Relaxed structures from a DFT study of AlMe3 adsorbed on bare NiSi(010), in the setting Pnma, whose b is the shortest axis

They can include metastable forms and reference structures, such as a clean host or a free molecule. Learned potentials proposed many of the starting structures, and made any amorphous part.

A slab (AlC3H9Ni40Si40), relaxed in r2SCAN+rVV10 with the first 32 atoms held:
93
Lattice="10.1792 0 0 0 11.0949 0 0 0 28" pbc="T T F"
Si 4.181 0.468 5
Si 9.271 0.468 5
Si 1.636 2.305 5
Si 6.726 2.305 5
Ni 5.048 3.819 5
Ni 10.138 3.819 5
Ni 2.503 4.502 5
Ni 7.593 4.502 5
Si 4.181 6.016 5
Si 9.271 6.016 5
Si 1.636 7.853 5
Si 6.726 7.853 5
Ni 5.048 9.367 5
Ni 10.138 9.367 5
Ni 2.503 10.049 5
Ni 7.593 10.049 5
Ni 2.586 1.046 6.674
Ni 7.676 1.046 6.674
Ni 0.041 1.728 6.674
Ni 5.131 1.728 6.674
Si 3.453 3.242 6.674
Si 8.543 3.242 6.674
Si 0.908 5.079 6.674
Si 5.998 5.079 6.674
Ni 2.586 6.593 6.674
Ni 7.676 6.593 6.674
Ni 0.041 7.276 6.674
Ni 5.131 7.276 6.674
Si 3.453 8.79 6.674
Si 8.543 8.79 6.674
Si 0.908 10.627 6.674
Si 5.998 10.627 6.674
Si 4.165 5.835 8.19
Si 9.273 5.853 8.198
Si 1.629 8.02 8.187
Si 6.735 8.028 8.19
Ni 10.104 9.465 8.341
Si 4.171 0.562 8.408
Si 9.271 0.583 8.442
Si 1.607 2.201 8.411
Si 6.719 2.21 8.421
Ni 5.023 3.717 8.386
Ni 10.116 3.722 8.351
Ni 2.456 4.38 8.407
Ni 7.569 4.402 8.377
Ni 5.021 9.467 8.358
Ni 2.483 10.141 8.382
Ni 7.581 10.154 8.365
Ni 2.563 6.601 9.614
Ni 7.674 6.627 9.63
Ni 0.044 7.259 9.642
Ni 5.133 7.255 9.602
Si 0.824 5.125 9.948
Si 5.968 5.167 9.899
Si 3.427 8.685 9.896
Si 8.529 8.738 9.915
Ni 2.538 1.066 10.179
Ni 7.657 1.108 10.236
Ni 5.081 1.679 10.225
Si 3.407 3.267 10.212
Si 8.677 3.352 10.212
Si 0.906 10.549 10.166
Si 6.073 10.55 10.167
Ni 0.031 1.671 10.297
Ni 7.559 4.929 11.475
Ni 2.443 4.991 11.534
Ni 5.016 8.91 11.498
Ni 10.094 8.934 11.545
Si 4.133 11.072 11.544
Si 6.67 2.762 11.555
Ni 4.955 4.165 11.566
Si 4.298 6.399 11.566
Si 9.277 6.497 11.56
Si 1.721 7.458 11.566
Si 6.82 7.475 11.595
Ni 2.424 9.669 11.572
Ni 7.539 9.692 11.625
Si 9.233 0.047 11.698
Si 1.62 2.676 11.822
Ni 10.109 4.256 11.823
H 3.244 1.852 13.5
C 2.159 1.977 13.496
H 9.174 3.263 13.524
Al 1.013 5.505 13.468
H 1.701 1.001 13.675
C 9.734 4.084 13.989
H 1.899 2.64 14.322
H 8.987 4.74 14.443
H 0.143 3.618 14.785
H 2.293 7.135 14.983
C 1.591 6.315 15.143
H 0.734 6.702 15.702
H 2.083 5.569 15.775

A slab (AlC3H9Ni40Si40), relaxed in r2SCAN+rVV10 with the first 32 atoms held:
93
Lattice="10.1792 0 0 0 11.0949 0 0 0 28" pbc="T T F"
Si 4.181 0.468 5
Si 9.271 0.468 5
Si 1.636 2.305 5
Si 6.726 2.305 5
Ni 5.048 3.819 5
Ni 10.138 3.819 5
Ni 2.503 4.502 5
Ni 7.593 4.502 5
Si 4.181 6.016 5
Si 9.271 6.016 5
Si 1.636 7.853 5
Si 6.726 7.853 5
Ni 5.048 9.367 5
Ni 10.138 9.367 5
Ni 2.503 10.049 5
Ni 7.593 10.049 5
Ni 2.586 1.046 6.674
Ni 7.676 1.046 6.674
Ni 0.041 1.728 6.674
Ni 5.131 1.728 6.674
Si 3.453 3.242 6.674
Si 8.543 3.242 6.674
Si 0.908 5.079 6.674
Si 5.998 5.079 6.674
Ni 2.586 6.593 6.674
Ni 7.676 6.593 6.674
Ni 0.041 7.276 6.674
Ni 5.131 7.276 6.674
Si 3.453 8.79 6.674
Si 8.543 8.79 6.674
Si 0.908 10.627 6.674
Si 5.998 10.627 6.674
Si 4.181 5.863 8.202
Si 9.274 5.862 8.208
Si 1.637 8.012 8.204
Si 6.715 8.008 8.2
Ni 2.474 4.418 8.34
Si 4.16 0.566 8.414
Si 9.255 0.568 8.418
Si 1.626 2.22 8.409
Si 6.721 2.204 8.434
Ni 5.033 3.73 8.369
Ni 10.118 3.731 8.369
Ni 7.564 4.407 8.352
Ni 5.006 9.465 8.367
Ni 10.116 9.476 8.406
Ni 2.481 10.143 8.373
Ni 7.576 10.141 8.366
Ni 7.667 6.6 9.647
Ni 2.592 6.612 9.653
Ni 0.049 7.254 9.667
Ni 5.117 7.262 9.655
Si 0.897 5.143 9.916
Si 5.966 5.15 9.917
Si 8.496 8.7 9.901
Si 3.393 8.723 9.952
Ni 2.548 1.121 10.229
Ni 0.015 1.699 10.199
Ni 5.085 1.687 10.218
Si 3.479 3.342 10.158
Si 8.568 3.305 10.164
Si 0.928 10.614 10.2
Si 6.058 10.566 10.155
Ni 7.657 1.088 10.266
Ni 7.542 4.906 11.527
Ni 5.022 8.965 11.498
Ni 10.116 8.979 11.474
Si 4.129 0.014 11.565
Si 6.677 2.717 11.643
Si 1.604 2.771 11.635
Ni 4.982 4.152 11.606
Ni 10.065 4.169 11.597
Ni 2.469 4.962 11.554
Si 4.315 6.376 11.607
Si 9.332 6.367 11.575
Si 1.685 7.406 11.589
Si 6.81 7.465 11.602
Ni 7.538 9.691 11.594
Ni 2.402 9.666 11.702
Si 9.231 0.115 11.795
C 9.484 0.828 13.533
H 9.04 1.826 13.585
Al 0.788 8.971 13.703
H 0.361 0.92 13.791
H 2.586 10.993 13.971
H 8.99 0.197 14.28
C 2.156 10.149 14.513
H 8.798 8.123 14.779
H 10.053 6.904 14.885
H 2.987 9.54 14.883
C 9.863 7.978 14.977
H 1.638 10.565 15.388
H 10.068 8.273 16.01

A slab (AlC3H9Ni40Si40), relaxed in r2SCAN+rVV10 with the first 32 atoms held:
93
Lattice="10.1792 0 0 0 11.0949 0 0 0 28" pbc="T T F"
Si 4.181 0.468 5
Si 9.271 0.468 5
Si 1.636 2.305 5
Si 6.726 2.305 5
Ni 5.048 3.819 5
Ni 10.138 3.819 5
Ni 2.503 4.502 5
Ni 7.593 4.502 5
Si 4.181 6.016 5
Si 9.271 6.016 5
Si 1.636 7.853 5
Si 6.726 7.853 5
Ni 5.048 9.367 5
Ni 10.138 9.367 5
Ni 2.503 10.049 5
Ni 7.593 10.049 5
Ni 2.586 1.046 6.674
Ni 7.676 1.046 6.674
Ni 0.041 1.728 6.674
Ni 5.131 1.728 6.674
Si 3.453 3.242 6.674
Si 8.543 3.242 6.674
Si 0.908 5.079 6.674
Si 5.998 5.079 6.674
Ni 2.586 6.593 6.674
Ni 7.676 6.593 6.674
Ni 0.041 7.276 6.674
Ni 5.131 7.276 6.674
Si 3.453 8.79 6.674
Si 8.543 8.79 6.674
Si 0.908 10.627 6.674
Si 5.998 10.627 6.674
Si 4.174 5.849 8.187
Si 9.28 5.841 8.19
Si 1.639 8.016 8.198
Si 6.71 8.034 8.19
Ni 2.47 4.404 8.34
Si 4.152 0.574 8.412
Si 9.264 0.564 8.422
Si 1.637 2.191 8.442
Si 6.715 2.212 8.408
Ni 5.028 3.728 8.382
Ni 10.126 3.715 8.365
Ni 7.565 4.402 8.359
Ni 5.001 9.489 8.407
Ni 10.114 9.467 8.378
Ni 2.481 10.147 8.351
Ni 7.568 10.152 8.386
Ni 2.589 6.609 9.641
Ni 7.678 6.613 9.601
Ni 0.04 7.242 9.629
Ni 5.107 7.268 9.614
Si 0.895 5.131 9.915
Si 5.972 5.184 9.896
Si 3.368 8.744 9.948
Si 8.513 8.702 9.899
Ni 7.626 1.095 10.226
Ni 0.023 1.666 10.237
Ni 5.083 1.708 10.18
Si 3.451 3.32 10.166
Si 8.618 3.319 10.167
Si 1.044 10.517 10.212
Si 5.952 10.602 10.212
Ni 2.575 1.103 10.297
Si 6.678 2.798 11.544
Ni 2.459 4.935 11.545
Ni 7.561 4.959 11.498
Ni 4.989 8.879 11.533
Ni 10.104 8.94 11.475
Si 9.215 0.012 11.555
Ni 4.968 4.2 11.572
Ni 10.084 4.177 11.625
Si 4.266 6.412 11.567
Si 9.365 6.394 11.595
Si 1.643 7.371 11.559
Si 6.843 7.469 11.565
Ni 7.5 9.704 11.565
Si 1.599 2.727 11.699
Si 4.165 0.098 11.822
Ni 2.475 9.611 11.824
C 4.706 0.796 13.496
H 5.792 0.918 13.499
Al 3.564 8.365 13.469
H 1.532 10.591 13.522
H 4.252 1.774 13.675
C 2.102 9.779 13.991
H 4.445 0.134 14.322
H 1.362 9.118 14.451
H 2.687 10.256 14.783
H 4.912 6.794 14.985
C 4.137 7.546 15.141
H 3.291 7.064 15.639
H 4.53 8.302 15.827

A slab (AlC3H9Ni40Si40), relaxed in r2SCAN+rVV10 with the first 32 atoms held:
93
Lattice="10.1792 0 0 0 11.0949 0 0 0 28" pbc="T T F"
Si 4.181 0.468 5
Si 9.271 0.468 5
Si 1.636 2.305 5
Si 6.726 2.305 5
Ni 5.048 3.819 5
Ni 10.138 3.819 5
Ni 2.503 4.502 5
Ni 7.593 4.502 5
Si 4.181 6.016 5
Si 9.271 6.016 5
Si 1.636 7.853 5
Si 6.726 7.853 5
Ni 5.048 9.367 5
Ni 10.138 9.367 5
Ni 2.503 10.049 5
Ni 7.593 10.049 5
Ni 2.586 1.046 6.674
Ni 7.676 1.046 6.674
Ni 0.041 1.728 6.674
Ni 5.131 1.728 6.674
Si 3.453 3.242 6.674
Si 8.543 3.242 6.674
Si 0.908 5.079 6.674
Si 5.998 5.079 6.674
Ni 2.586 6.593 6.674
Ni 7.676 6.593 6.674
Ni 0.041 7.276 6.674
Ni 5.131 7.276 6.674
Si 3.453 8.79 6.674
Si 8.543 8.79 6.674
Si 0.908 10.627 6.674
Si 5.998 10.627 6.674
Si 4.191 5.839 8.184
Si 9.292 5.907 8.238
Si 1.595 8.006 8.202
Si 6.745 8.006 8.217
Ni 7.577 4.436 8.332
Si 4.168 0.55 8.415
Si 9.248 0.561 8.415
Si 1.608 2.203 8.421
Si 6.712 2.239 8.383
Ni 5.022 3.721 8.375
Ni 10.12 3.753 8.367
Ni 2.469 4.392 8.354
Ni 5.031 9.452 8.37
Ni 10.082 9.459 8.372
Ni 2.477 10.13 8.376
Ni 7.573 10.132 8.379
Ni 2.587 6.586 9.58
Ni 5.135 7.235 9.638
Ni 7.689 6.619 9.677
Ni 0.042 7.293 9.774
Si 0.881 5.147 9.932
Si 5.997 5.135 9.914
Si 3.428 8.68 9.891
Si 8.518 8.743 10.03
Ni 2.528 1.074 10.235
Ni 7.601 1.136 10.178
Ni 5.087 1.657 10.233
Ni 10.157 1.695 10.22
Si 3.473 3.293 10.168
Si 8.553 3.348 10.156
Si 0.922 10.513 10.191
Si 6.109 10.498 10.213
Si 9.137 0.012 11.469
Ni 2.471 4.931 11.521
Si 1.803 7.399 11.543
Ni 5 8.926 11.5
Si 4.126 0.004 11.578
Si 1.582 2.733 11.641
Si 6.675 2.741 11.643
Ni 4.972 4.16 11.591
Ni 10.06 4.154 11.614
Ni 7.54 4.928 11.561
Si 4.279 6.377 11.603
Si 6.725 7.356 11.592
Ni 2.435 9.655 11.579
Si 9.351 6.358 11.664
Ni 10.132 8.782 11.859
Ni 7.549 9.571 11.876
H 6.677 10.695 13.438
H 1.07 10.081 13.62
Al 8.63 8.434 13.698
C 0.421 9.245 13.903
C 7.24 9.952 14.02
H 1.034 8.482 14.38
H 6.491 9.396 14.589
H 9.994 9.71 14.707
H 7.844 10.554 14.71
H 7.508 6.558 15.024
H 9.257 6.375 15.107
C 8.448 7.109 15.12
H 8.447 7.588 16.105

A slab (AlC3H9Ni40Si40), relaxed in r2SCAN+rVV10 with the first 32 atoms held:
93
Lattice="10.1792 0 0 0 11.0949 0 0 0 28" pbc="T T F"
Si 4.181 0.468 5
Si 9.271 0.468 5
Si 1.636 2.305 5
Si 6.726 2.305 5
Ni 5.048 3.819 5
Ni 10.138 3.819 5
Ni 2.503 4.502 5
Ni 7.593 4.502 5
Si 4.181 6.016 5
Si 9.271 6.016 5
Si 1.636 7.853 5
Si 6.726 7.853 5
Ni 5.048 9.367 5
Ni 10.138 9.367 5
Ni 2.503 10.049 5
Ni 7.593 10.049 5
Ni 2.586 1.046 6.674
Ni 7.676 1.046 6.674
Ni 0.041 1.728 6.674
Ni 5.131 1.728 6.674
Si 3.453 3.242 6.674
Si 8.543 3.242 6.674
Si 0.908 5.079 6.674
Si 5.998 5.079 6.674
Ni 2.586 6.593 6.674
Ni 7.676 6.593 6.674
Ni 0.041 7.276 6.674
Ni 5.131 7.276 6.674
Si 3.453 8.79 6.674
Si 8.543 8.79 6.674
Si 0.908 10.627 6.674
Si 5.998 10.627 6.674
Si 4.155 5.802 8.198
Si 9.251 5.849 8.185
Si 6.706 8.032 8.188
Si 1.617 8.06 8.164
Ni 7.572 4.411 8.337
Si 4.179 0.544 8.368
Si 9.247 0.609 8.447
Si 1.603 2.162 8.352
Si 6.746 2.214 8.391
Ni 5.018 3.684 8.38
Ni 10.13 3.728 8.426
Ni 5.009 9.474 8.386
Ni 10.096 9.52 8.387
Ni 2.477 10.155 8.361
Ni 7.549 10.182 8.377
Ni 2.449 4.324 8.535
Ni 2.558 6.635 9.565
Ni 7.666 6.641 9.645
Ni 5.129 7.224 9.613
Ni 0.003 7.305 9.564
Si 5.99 5.14 9.849
Si 8.483 8.748 9.835
Si 3.436 8.694 9.854
Si 0.788 5.281 9.963
Ni 2.559 1.036 10.131
Ni 7.667 1.223 10.21
Ni 5.16 1.57 10.159
Si 8.601 3.35 10.227
Si 0.884 10.573 10.261
Ni 10.141 1.619 10.396
Si 4.026 3.493 10.521
Si 6.53 10.416 10.519
Si 1.655 3.103 10.731
Si 4.197 10.961 11.293
Ni 7.594 4.909 11.495
Ni 2.535 5.071 11.472
Si 1.525 7.377 11.542
Ni 5.09 8.898 11.453
Ni 10.069 8.947 11.479
Si 6.434 2.918 11.555
Si 9.068 6.743 11.613
Ni 2.442 9.582 11.593
Si 3.943 6.859 11.689
Ni 10.107 4.32 11.771
Si 6.411 6.929 11.754
Si 8.871 10.995 11.77
Ni 5.14 4.917 11.91
Ni 7.643 8.823 11.858
Al 0.362 2.146 12.821
H 1.654 0.038 13.572
C 8.629 0.272 13.643
H 9.753 4.772 13.694
H 2.618 1.498 13.793
C 1.609 1.084 13.893
H 8.526 1.32 13.947
C 9.809 3.692 13.913
H 7.655 10.917 13.873
H 8.814 3.442 14.29
H 9.379 10.875 14.262
H 0.351 3.626 14.735
H 1.343 1.106 14.954

A slab (AlC3H9Ni40Si40), relaxed in r2SCAN+rVV10 with the first 32 atoms held:
93
Lattice="10.1792 0 0 0 11.0949 0 0 0 28" pbc="T T F"
Si 4.181 0.468 5
Si 9.271 0.468 5
Si 1.636 2.305 5
Si 6.726 2.305 5
Ni 5.048 3.819 5
Ni 10.138 3.819 5
Ni 2.503 4.502 5
Ni 7.593 4.502 5
Si 4.181 6.016 5
Si 9.271 6.016 5
Si 1.636 7.853 5
Si 6.726 7.853 5
Ni 5.048 9.367 5
Ni 10.138 9.367 5
Ni 2.503 10.049 5
Ni 7.593 10.049 5
Ni 2.586 1.046 6.674
Ni 7.676 1.046 6.674
Ni 0.041 1.728 6.674
Ni 5.131 1.728 6.674
Si 3.453 3.242 6.674
Si 8.543 3.242 6.674
Si 0.908 5.079 6.674
Si 5.998 5.079 6.674
Ni 2.586 6.593 6.674
Ni 7.676 6.593 6.674
Ni 0.041 7.276 6.674
Ni 5.131 7.276 6.674
Si 3.453 8.79 6.674
Si 8.543 8.79 6.674
Si 0.908 10.627 6.674
Si 5.998 10.627 6.674
Si 4.174 5.848 8.186
Si 9.28 5.84 8.19
Si 1.639 8.016 8.198
Si 6.71 8.034 8.189
Ni 2.47 4.404 8.34
Si 4.152 0.573 8.412
Si 9.264 0.564 8.421
Si 1.637 2.191 8.442
Si 6.715 2.212 8.408
Ni 5.028 3.728 8.382
Ni 10.126 3.714 8.365
Ni 7.565 4.402 8.359
Ni 5.001 9.489 8.407
Ni 10.114 9.467 8.378
Ni 2.481 10.147 8.351
Ni 7.568 10.152 8.386
Ni 2.589 6.609 9.64
Ni 7.678 6.613 9.601
Ni 0.04 7.242 9.629
Ni 5.107 7.268 9.613
Si 0.894 5.131 9.915
Si 5.972 5.184 9.896
Si 3.368 8.744 9.948
Si 8.513 8.702 9.899
Ni 7.626 1.095 10.226
Ni 0.024 1.665 10.236
Ni 5.083 1.708 10.18
Si 3.451 3.32 10.166
Si 8.618 3.319 10.167
Si 1.045 10.516 10.213
Si 5.952 10.602 10.213
Ni 2.575 1.103 10.297
Si 6.678 2.797 11.544
Ni 2.459 4.935 11.545
Ni 7.561 4.958 11.498
Ni 4.989 8.879 11.532
Ni 10.104 8.939 11.476
Si 9.216 0.011 11.554
Ni 4.968 4.2 11.571
Ni 10.084 4.177 11.625
Si 4.266 6.411 11.565
Si 9.365 6.394 11.595
Si 1.643 7.37 11.559
Si 6.843 7.469 11.565
Ni 7.5 9.704 11.565
Si 1.599 2.727 11.698
Si 4.164 0.097 11.822
Ni 2.475 9.608 11.826
C 4.703 0.796 13.497
H 5.79 0.916 13.502
Al 3.568 8.36 13.469
H 1.533 10.578 13.527
H 4.25 1.775 13.673
C 2.106 9.768 13.997
H 4.439 0.135 14.322
H 1.368 9.105 14.457
H 2.689 10.248 14.789
H 4.953 6.813 14.975
C 4.14 7.522 15.133
H 3.305 6.984 15.592
H 4.477 8.274 15.853

A slab (AlC3H9Ni40Si40), relaxed in r2SCAN+rVV10 with the first 32 atoms held:
93
Lattice="10.1792 0 0 0 11.0949 0 0 0 28" pbc="T T F"
Si 4.181 0.468 5
Si 9.271 0.468 5
Si 1.636 2.305 5
Si 6.726 2.305 5
Ni 5.048 3.819 5
Ni 10.138 3.819 5
Ni 2.503 4.502 5
Ni 7.593 4.502 5
Si 4.181 6.016 5
Si 9.271 6.016 5
Si 1.636 7.853 5
Si 6.726 7.853 5
Ni 5.048 9.367 5
Ni 10.138 9.367 5
Ni 2.503 10.049 5
Ni 7.593 10.049 5
Ni 2.586 1.046 6.674
Ni 7.676 1.046 6.674
Ni 0.041 1.728 6.674
Ni 5.131 1.728 6.674
Si 3.453 3.242 6.674
Si 8.543 3.242 6.674
Si 0.908 5.079 6.674
Si 5.998 5.079 6.674
Ni 2.586 6.593 6.674
Ni 7.676 6.593 6.674
Ni 0.041 7.276 6.674
Ni 5.131 7.276 6.674
Si 3.453 8.79 6.674
Si 8.543 8.79 6.674
Si 0.908 10.627 6.674
Si 5.998 10.627 6.674
Si 4.181 5.856 8.203
Si 9.259 5.861 8.2
Si 1.639 8.007 8.207
Si 6.727 8.007 8.201
Ni 5.019 9.451 8.34
Si 4.171 0.555 8.409
Si 9.266 0.571 8.435
Si 1.621 2.207 8.418
Si 6.705 2.208 8.414
Ni 5.026 3.726 8.373
Ni 10.121 3.728 8.366
Ni 2.482 4.393 8.406
Ni 7.551 4.404 8.367
Ni 10.109 9.462 8.352
Ni 2.483 10.139 8.368
Ni 7.577 10.139 8.369
Ni 0.032 7.268 9.647
Ni 2.594 6.615 9.666
Ni 7.661 6.607 9.654
Ni 5.137 7.257 9.652
Si 0.862 5.169 9.902
Si 3.442 8.726 9.915
Si 8.511 8.719 9.917
Si 5.937 5.146 9.951
Ni 2.56 1.076 10.199
Ni 7.63 1.088 10.218
Ni 5.093 1.653 10.229
Si 3.472 3.256 10.201
Si 8.603 3.304 10.156
Si 6.024 10.527 10.158
Si 0.935 10.565 10.165
Ni 0.023 1.686 10.266
Ni 2.481 4.893 11.476
Ni 7.567 4.904 11.498
Ni 10.087 8.963 11.526
Si 4.149 0.003 11.635
Si 9.222 0.058 11.642
Si 6.673 2.761 11.566
Ni 10.083 4.179 11.594
Si 9.354 6.404 11.603
Si 4.231 6.465 11.587
Si 1.698 7.501 11.575
Si 6.861 7.493 11.607
Ni 5.014 8.906 11.553
Ni 2.43 9.699 11.597
Ni 7.527 9.717 11.605
Ni 4.947 4.205 11.704
Si 1.597 2.661 11.795
C 1.85 1.947 13.532
H 1.407 0.949 13.584
Al 3.343 4.915 13.704
H 2.907 1.857 13.791
H 5.124 2.876 13.971
H 1.356 2.578 14.279
C 4.698 3.721 14.513
H 1.196 5.804 14.794
H 5.53 4.322 14.89
H 2.472 7.002 14.882
C 2.265 5.932 14.981
H 4.171 3.305 15.383
H 2.475 5.64 16.014

A slab (AlC3H9Ni40Si40), relaxed in r2SCAN+rVV10 with the first 32 atoms held:
93
Lattice="10.1792 0 0 0 11.0949 0 0 0 28" pbc="T T F"
Si 4.181 0.468 5
Si 9.271 0.468 5
Si 1.636 2.305 5
Si 6.726 2.305 5
Ni 5.048 3.819 5
Ni 10.138 3.819 5
Ni 2.503 4.502 5
Ni 7.593 4.502 5
Si 4.181 6.016 5
Si 9.271 6.016 5
Si 1.636 7.853 5
Si 6.726 7.853 5
Ni 5.048 9.367 5
Ni 10.138 9.367 5
Ni 2.503 10.049 5
Ni 7.593 10.049 5
Ni 2.586 1.046 6.674
Ni 7.676 1.046 6.674
Ni 0.041 1.728 6.674
Ni 5.131 1.728 6.674
Si 3.453 3.242 6.674
Si 8.543 3.242 6.674
Si 0.908 5.079 6.674
Si 5.998 5.079 6.674
Ni 2.586 6.593 6.674
Ni 7.676 6.593 6.674
Ni 0.041 7.276 6.674
Ni 5.131 7.276 6.674
Si 3.453 8.79 6.674
Si 8.543 8.79 6.674
Si 0.908 10.627 6.674
Si 5.998 10.627 6.674
Si 4.171 5.82 8.18
Si 9.262 5.818 8.169
Si 6.726 8.037 8.179
Si 1.627 8.056 8.165
Ni 10.115 3.705 8.347
Si 4.17 0.573 8.415
Si 9.262 0.594 8.439
Si 1.615 2.197 8.413
Si 6.725 2.193 8.441
Ni 5.028 3.708 8.387
Ni 2.455 4.377 8.393
Ni 7.563 4.381 8.379
Ni 5.014 9.477 8.36
Ni 10.099 9.498 8.377
Ni 2.479 10.158 8.382
Ni 7.579 10.161 8.37
Ni 0.032 7.251 9.546
Ni 2.554 6.611 9.551
Ni 7.673 6.612 9.59
Ni 5.126 7.251 9.578
Si 0.822 5.142 9.923
Si 5.972 5.165 9.901
Si 3.419 8.684 9.883
Si 8.524 8.709 9.889
Ni 2.539 1.065 10.189
Ni 5.082 1.685 10.24
Si 3.421 3.282 10.203
Si 8.694 3.364 10.236
Si 0.866 10.58 10.23
Si 6.067 10.574 10.174
Ni 7.673 1.109 10.278
Ni 0.036 1.685 10.265
Ni 2.452 5.013 11.477
Ni 7.572 4.96 11.493
Si 4.272 6.423 11.549
Si 9.334 6.492 11.531
Si 1.738 7.433 11.541
Ni 5.026 8.912 11.463
Ni 10.088 8.87 11.495
Si 6.684 2.779 11.553
Ni 4.96 4.182 11.571
Si 6.809 7.428 11.572
Ni 7.53 9.648 11.58
Ni 2.421 9.665 11.558
Si 4.12 11.081 11.565
Si 9.208 0.08 11.801
Si 1.62 2.663 11.787
Ni 10.127 4.307 11.799
H 9.931 4.082 13.358
C 9.41 0.574 13.609
C 2.156 2.519 13.568
H 9.361 1.658 13.737
H 3.238 2.39 13.657
Al 1.476 4.394 13.746
H 0.173 0.198 14.012
H 8.596 0.115 14.178
H 1.641 1.763 14.162
H 1.122 6.598 14.989
C 1.688 5.686 15.191
H 2.738 5.965 15.314
H 1.34 5.274 16.143

A slab (AlC3H9Ni40Si40), relaxed in rev-vdW-DF2 with the first 32 atoms held:
93
Lattice="10.2708 0 0 0 11.1947 0 0 0 28.252" pbc="T T F"
Si 4.219 0.472 5.045
Si 9.354 0.472 5.045
Si 1.651 2.326 5.045
Si 6.787 2.326 5.045
Ni 5.093 3.853 5.045
Ni 10.229 3.853 5.045
Ni 2.526 4.543 5.045
Ni 7.661 4.543 5.045
Si 4.219 6.07 5.045
Si 9.354 6.07 5.045
Si 1.651 7.924 5.045
Si 6.787 7.924 5.045
Ni 5.093 9.451 5.045
Ni 10.229 9.451 5.045
Ni 2.526 10.139 5.045
Ni 7.661 10.139 5.045
Ni 2.609 1.055 6.734
Ni 7.745 1.055 6.734
Ni 0.041 1.744 6.734
Ni 5.177 1.744 6.734
Si 3.484 3.271 6.734
Si 8.62 3.271 6.734
Si 0.916 5.125 6.734
Si 6.052 5.125 6.734
Ni 2.609 6.652 6.734
Ni 7.745 6.652 6.734
Ni 0.041 7.341 6.734
Ni 5.177 7.341 6.734
Si 3.484 8.869 6.734
Si 8.62 8.869 6.734
Si 0.916 10.723 6.734
Si 6.052 10.723 6.734
Si 4.222 5.909 8.269
Si 9.36 5.976 8.323
Si 1.6 8.063 8.284
Si 6.795 8.06 8.302
Ni 5.068 3.764 8.443
Ni 10.209 3.797 8.431
Ni 2.492 4.438 8.421
Ni 7.645 4.474 8.409
Ni 5.075 9.533 8.434
Ni 10.173 9.54 8.433
Ni 2.492 10.214 8.448
Ni 7.64 10.21 8.437
Si 4.187 0.552 8.486
Si 9.315 0.558 8.484
Si 1.612 2.229 8.485
Si 6.758 2.25 8.465
Ni 2.61 6.652 9.693
Ni 7.755 6.689 9.798
Ni 5.179 7.297 9.76
Ni 0.041 7.357 9.878
Si 0.9 5.189 10.012
Si 6.063 5.174 9.996
Si 3.471 8.771 9.97
Si 8.623 8.854 10.117
Si 3.502 3.321 10.239
Si 8.634 3.364 10.232
Ni 2.542 1.083 10.307
Ni 7.68 1.117 10.266
Ni 5.132 1.682 10.301
Ni 10.256 1.72 10.272
Si 0.899 10.614 10.273
Si 6.145 10.607 10.273
Ni 2.495 4.947 11.623
Ni 5.038 9.058 11.6
Ni 2.46 9.782 11.649
Si 4.155 0.051 11.688
Si 9.272 0.13 11.69
Si 1.596 2.731 11.745
Ni 5.029 4.158 11.673
Ni 10.158 4.176 11.701
Ni 7.612 4.923 11.654
Si 4.334 6.38 11.727
Si 1.823 7.516 11.662
Si 6.798 7.517 11.702
Si 6.743 2.719 11.754
Si 9.423 6.39 11.768
Ni 7.628 9.757 11.923
Ni 10.214 8.894 11.965
H 6.744 10.893 13.499
Al 8.644 8.598 13.795
H 1.086 10.099 13.766
C 0.379 9.304 14.054
C 7.311 10.169 14.116
H 0.945 8.494 14.534
H 6.551 9.637 14.71
H 7.926 10.8 14.781
H 10.062 9.809 14.857
H 9.165 6.442 15.129
H 7.413 6.727 15.067
C 8.39 7.223 15.175
H 8.425 7.675 16.18
